Relaxed surfaces of GeZn3Ni4 (Im-3m)

Miller indices refer to the conventional cell with roughly a = 5.7 Å. A slab's termination, or an adsorbate's site, needn't be the most stable one. Unless it was free, the lattice is the bulk crystal's, which may come from another functional.

A (110) slab with O added as an adsorbate (Ge9Ni36OZn27), relaxed in RPBE with the first 36 atoms held:
73
Lattice="-6.7643 4.7831 0 -1.6911 -9.5661 0 0 0 24.3356" pbc="T T F"
Ge -3.382 -4.783 5.647
Zn -6.764 -2.392 5.638
Zn -1.691 -2.392 5.638
Ge -5.073 0 5.647
Ge 0 0 5.647
Zn -3.382 2.392 5.638
Ni -2.537 -7.175 5.815
Ni -5.919 -4.783 5.815
Ni -0.846 -4.783 5.815
Ni -4.228 -2.392 5.815
Ni -2.537 0 5.815
Ni -5.919 2.392 5.815
Ni -4.261 -6.026 7.834
Zn -1.734 -5.948 7.816
Zn -5.03 -3.618 7.816
Ni -7.576 -3.54 7.834
Ni -2.503 -3.54 7.834
Ni -5.952 -1.243 7.834
Zn -3.425 -1.165 7.816
Ni -0.879 -1.243 7.834
Zn -6.721 1.165 7.816
Ni -4.194 1.243 7.834
Zn -1.648 1.165 7.816
Zn -5.116 3.618 7.816
Ni -2.537 -7.175 9.882
Ni -5.919 -4.783 9.882
Zn -3.382 -4.783 9.882
Ni -0.846 -4.783 9.882
Ge -6.764 -2.392 9.882
Ni -4.228 -2.392 9.882
Ge -1.691 -2.392 9.882
Zn -5.073 0 9.882
Ni -2.537 0 9.882
Zn 0 0 9.882
Ni -5.919 2.392 9.882
Ge -3.382 2.392 9.882
Ni -4.241 -5.998 11.94
Ni -7.596 -3.568 11.94
Ni -2.515 -3.557 11.946
Ni -5.935 -1.219 11.902
Ni -0.867 -1.226 11.946
Ni -4.211 1.219 11.902
Zn -1.693 -5.965 11.975
Zn -5.059 -3.585 11.975
Zn -3.391 -1.189 11.977
Zn -6.755 1.189 11.977
Zn -1.689 1.182 11.975
Zn -5.087 3.585 11.975
Ge -3.376 -4.774 13.913
Ge -5.073 0 13.88
Ge -0.006 -0.009 13.913
Ni -2.537 -7.175 14.044
Ni -5.919 -4.783 14.044
Zn -6.759 -2.383 13.985
Zn -1.691 -2.392 14.021
Zn -3.388 2.383 13.985
Ni -4.217 -2.368 14.111
Ni -7.591 0.018 14.111
Ni -2.555 -0.018 14.111
Ni -5.93 2.368 14.111
Ni -4.151 -5.87 15.875
Ni -7.687 -3.696 15.875
Ni -5.833 -1.075 15.886
Ni -4.313 1.075 15.886
Ni -2.685 -3.797 15.967
Ni -0.697 -0.986 15.967
Zn -3.484 -8.255 16.259
Zn -1.589 -6.094 16.259
Zn -6.622 -6.036 16.259
Zn -5.216 -3.53 16.259
Zn -3.355 -1.215 16.39
Zn -6.792 1.215 16.39
O -1.691 -2.392 16.886

A (110) slab with O added as an adsorbate (Ge9Ni36OZn27), relaxed in RPBE with the first 36 atoms held:
73
Lattice="-6.7643 4.7831 0 -1.6911 -9.5661 0 0 0 24.3356" pbc="T T F"
Ge -3.382 -4.783 5.647
Zn -6.764 -2.392 5.638
Zn -1.691 -2.392 5.638
Ge -5.073 0 5.647
Ge 0 0 5.647
Zn -3.382 2.392 5.638
Ni -2.537 -7.175 5.815
Ni -5.919 -4.783 5.815
Ni -0.846 -4.783 5.815
Ni -4.228 -2.392 5.815
Ni -2.537 0 5.815
Ni -5.919 2.392 5.815
Ni -4.261 -6.026 7.834
Zn -1.734 -5.948 7.816
Zn -5.03 -3.618 7.816
Ni -7.576 -3.54 7.834
Ni -2.503 -3.54 7.834
Ni -5.952 -1.243 7.834
Zn -3.425 -1.165 7.816
Ni -0.879 -1.243 7.834
Zn -6.721 1.165 7.816
Ni -4.194 1.243 7.834
Zn -1.648 1.165 7.816
Zn -5.116 3.618 7.816
Ni -2.537 -7.175 9.882
Ni -5.919 -4.783 9.882
Zn -3.382 -4.783 9.882
Ni -0.846 -4.783 9.882
Ge -6.764 -2.392 9.882
Ni -4.228 -2.392 9.882
Ge -1.691 -2.392 9.882
Zn -5.073 0 9.882
Ni -2.537 0 9.882
Zn 0 0 9.882
Ni -5.919 2.392 9.882
Ge -3.382 2.392 9.882
Ni -4.129 -6.082 11.92
Ni -7.445 -3.649 11.933
Ni -2.403 -3.643 11.934
Ni -5.817 -1.303 11.939
Ni -0.75 -1.313 11.926
Ni -4.078 1.112 11.933
Zn -3.226 -8.452 11.982
Zn -1.575 -6.068 11.967
Zn -4.93 -3.672 11.981
Zn -3.27 -1.279 11.968
Zn -6.624 1.1 11.975
Zn -4.967 3.477 11.976
Ge -3.162 -4.959 13.898
Ge -4.851 -0.176 13.946
Ge -6.536 4.613 13.882
Zn -4.796 -7.362 13.97
Ni -5.673 -4.995 14.05
Zn -6.484 -2.563 14.036
Zn -1.419 -2.582 14.006
Ni -2.22 -7.322 14.123
Ni -3.96 -2.522 14.107
Ni -7.364 -0.194 14.053
Ni -2.263 -0.197 14.059
Ni -5.649 2.155 14.125
Ni -2.371 -3.925 15.848
Ni -3.835 -6.141 15.893
Ni -7.374 -3.988 15.857
Ni -0.413 -1.311 15.888
Ni -3.899 0.892 15.868
Ni -5.406 -1.374 15.993
Zn -4.854 -3.824 16.25
Zn -3.114 -8.553 16.297
Zn -2.89 -1.479 16.271
Zn -4.649 3.287 16.286
Zn -1.358 -6.305 16.4
Zn -6.56 1.128 16.393
O -6.589 -0.628 17.255

A (110) slab with O added as an adsorbate (Ge9Ni36OZn27), relaxed in RPBE with the first 36 atoms held:
73
Lattice="-6.7643 4.7831 0 -1.6911 -9.5661 0 0 0 24.3356" pbc="T T F"
Zn -1.604 -6.04 5.555
Zn -5.16 -3.526 5.555
Zn -3.296 -1.257 5.555
Zn -6.851 1.257 5.555
Zn -1.778 1.257 5.555
Zn -4.987 3.526 5.555
Ni -4.153 -5.873 5.928
Ni -7.685 -3.693 5.928
Ni -2.612 -3.693 5.928
Ni -5.844 -1.09 5.928
Ni -0.771 -1.09 5.928
Ni -4.303 1.09 5.928
Ni -2.537 -7.175 7.775
Ni -5.919 -4.783 7.775
Ni -0.846 -4.783 7.775
Zn -6.764 -2.392 7.827
Ni -4.228 -2.392 7.775
Zn -1.691 -2.392 7.827
Ni -2.537 0 7.775
Ni -5.919 2.392 7.775
Zn -3.382 2.392 7.827
Ge -3.382 -4.783 7.899
Ge -5.073 0 7.899
Ge 0 0 7.899
Ni -4.228 -5.979 9.882
Zn -1.691 -5.979 9.882
Ni -7.61 -3.587 9.882
Zn -5.073 -3.587 9.882
Ni -2.537 -3.587 9.882
Ni -5.919 -1.196 9.882
Zn -3.382 -1.196 9.882
Ni -0.846 -1.196 9.882
Zn -6.764 1.196 9.882
Ni -4.228 1.196 9.882
Zn -1.691 1.196 9.882
Zn -5.073 3.587 9.882
Ge -5.079 -7.139 11.946
Ni -5.946 -4.761 11.936
Ge -6.789 -2.374 11.943
Ni -4.257 -2.373 11.936
Ge -1.726 -2.398 11.946
Ni -2.546 0.042 11.941
Ni -5.962 2.387 11.941
Ni -2.547 -7.151 11.989
Zn -3.403 -4.768 11.988
Ni -0.872 -4.781 11.989
Zn -5.09 0.019 11.957
Zn -0.023 0.01 11.957
Zn -3.341 -8.373 14.037
Ni -7.59 -3.556 13.994
Zn -5.083 -3.58 13.99
Ni -0.906 -1.261 13.966
Ni -5.942 -1.225 13.994
Zn -3.417 -1.129 13.959
Zn -6.748 1.158 14.037
Ni -4.186 1.274 13.966
Zn -5.148 3.597 13.959
Ni -4.262 -5.962 14.085
Zn -1.731 -5.95 14.101
Ni -2.564 -3.561 14.085
Ni -6.036 -4.892 15.981
Ni -4.164 -2.244 15.981
Ni -2.525 -0.008 16.006
Ni -5.907 2.384 16.006
Ni -2.473 -7.349 16.149
Zn -6.656 -2.468 16.111
Ni -7.424 -0.002 16.149
Ge -3.645 -4.597 16.156
Zn -1.653 -2.395 16.2
Ge -0.035 -0.08 16.207
Ge -5.009 0.06 16.207
Zn -3.367 2.357 16.2
O -2.278 -5.564 16.991
